Relaxed crystal structures

MnCl2 (P2/m), relaxed in r2SCAN+U:
{"group": "P2/m", "cell": {"a": 6.395, "b": 11.061, "c": 5.834, "beta": 90.29}, "sites": [["Mn", "1c", 0, 0, 0.5], ["Mn", "2i", 0, 0.3287, 0], ["Mn", "2j", 0.5, 0.1622, 0], ["Mn", "1e", 0.5, 0.5, 0], ["Cl", "2m", 0.3363, 0, 0.2471], ["Cl", "4o", 0.8316, 0.1669, 0.2526], ["Cl", "4o", 0.3334, 0.3305, 0.2333], ["Cl", "2n", 0.8348, 0.5, 0.2353]]}

Mn2VCl6 (P-31m), relaxed in r2SCAN+U:
{"group": "P-31m", "cell": {"a": 6.316, "c": 5.691}, "sites": [["V", "1a", 0, 0, 0], ["Mn", "2d", "1/3", "2/3", 0.5], ["Cl", "6k", 0.3337, 0, 0.2496]]}

NiMn2Cl6 (P2/m), relaxed in r2SCAN+U:
{"group": "P2/m", "cell": {"a": 6.279, "b": 10.833, "c": 5.73, "beta": 90.22}, "sites": [["Ni", "1c", 0, 0, 0.5], ["Mn", "2i", 0, 0.3286, 0], ["Mn", "2j", 0.5, 0.1622, 0], ["Ni", "1e", 0.5, 0.5, 0], ["Cl", "2m", 0.3266, 0, 0.2536], ["Cl", "4o", 0.8357, 0.1627, 0.2624], ["Cl", "4o", 0.3397, 0.3375, 0.2328], ["Cl", "2n", 0.8209, 0.5, 0.2359]]}
